Relaxed surfaces of TlMoF4 (C2/c)

Miller indices refer to the conventional cell with roughly a = 14.1 Å, b = 5.4 Å, c = 5.9 Å, beta = 105.9°. A slab's termination, or an adsorbate's site, needn't be the most stable one. Unless it was free, the lattice is the bulk crystal's, which may come from another functional.

A (100) slab (16 F, 4 Mo and 4 Tl atoms), relaxed in r2SCAN+U:
24
Lattice="5.2781 0 0 0 5.7159 0 0 0 27.6769" pbc="T T F"
Tl 1.143 1.48 7.69
F 3.317 2.034 8.648
F 1.873 5.009 8.62
F 4.931 0.098 9.991
F 0.39 2.882 9.985
Mo 1.31 4.684 10.539
Mo 3.949 1.831 10.567
F 2.255 0.74 11.109
F 2.991 3.593 11.119
F 4.608 1.581 12.48
F 0.655 4.398 12.452
Tl 1.421 2.201 13.845
Tl 3.857 5.039 13.832
F 4.623 2.842 15.225
F 0.67 5.659 15.197
F 3.023 0.785 16.568
F 2.287 3.647 16.558
Mo 3.968 2.557 17.138
Mo 1.329 5.409 17.11
F 0.348 1.427 17.686
F 4.888 4.358 17.692
F 1.961 5.207 19.029
F 3.405 2.231 19.057
Tl 4.135 0.045 19.987

A (100) slab (16 F, 4 Mo and 4 Tl atoms, net moment 0.3 μB), relaxed in r2SCAN+U with the first 10 atoms held:
24
Lattice="5.2781 0 0 0 5.7159 0 0 0 26.2964" pbc="T T F"
Mo 3.959 1.81 10.564
Mo 1.32 4.668 10.564
F 2.292 0.7 11.15
F 2.986 3.558 11.15
F 4.656 1.535 12.458
F 0.622 4.393 12.458
Tl 1.438 2.191 13.838
Tl 3.841 5.049 13.838
F 4.656 2.848 15.219
F 0.622 5.706 15.219
Tl 1.304 1.317 7.196
Tl 4.009 4.186 7.215
F 3.211 2.135 8.681
F 2.064 4.987 8.674
F 4.945 0.075 9.936
F 0.33 2.934 9.937
F 3.012 1.018 16.369
F 2.562 3.816 16.39
Mo 4.062 2.622 17.121
Mo 1.478 5.483 17.114
F 0.343 1.505 17.587
F 5.189 4.193 17.644
F 3.006 2.436 18.611
F 2.458 5.282 18.748

A (100) slab (16 F, 4 Mo and 4 Tl atoms, net moment 0.9 μB), relaxed in r2SCAN+U with the first 10 atoms held:
24
Lattice="5.2781 0 0 0 5.7159 0 0 0 26.2964" pbc="T T F"
Mo 3.959 1.81 10.564
Mo 1.32 4.668 10.564
F 2.292 0.7 11.15
F 2.986 3.558 11.15
F 4.656 1.535 12.458
F 0.622 4.393 12.458
Tl 1.438 2.191 13.838
Tl 3.841 5.049 13.838
F 4.656 2.848 15.219
F 0.622 5.706 15.219
Tl 1.301 1.324 7.198
Tl 3.969 4.178 7.193
F 3.216 2.134 8.675
F 2.063 4.994 8.675
F 4.949 0.078 9.93
F 0.33 2.935 9.931
F 3.023 0.961 16.398
F 2.526 3.747 16.418
Mo 4.053 2.591 17.124
Mo 1.458 5.45 17.121
F 0.361 1.507 17.556
F 5.136 4.213 17.638
F 3.104 2.413 18.684
F 2.403 5.236 18.77
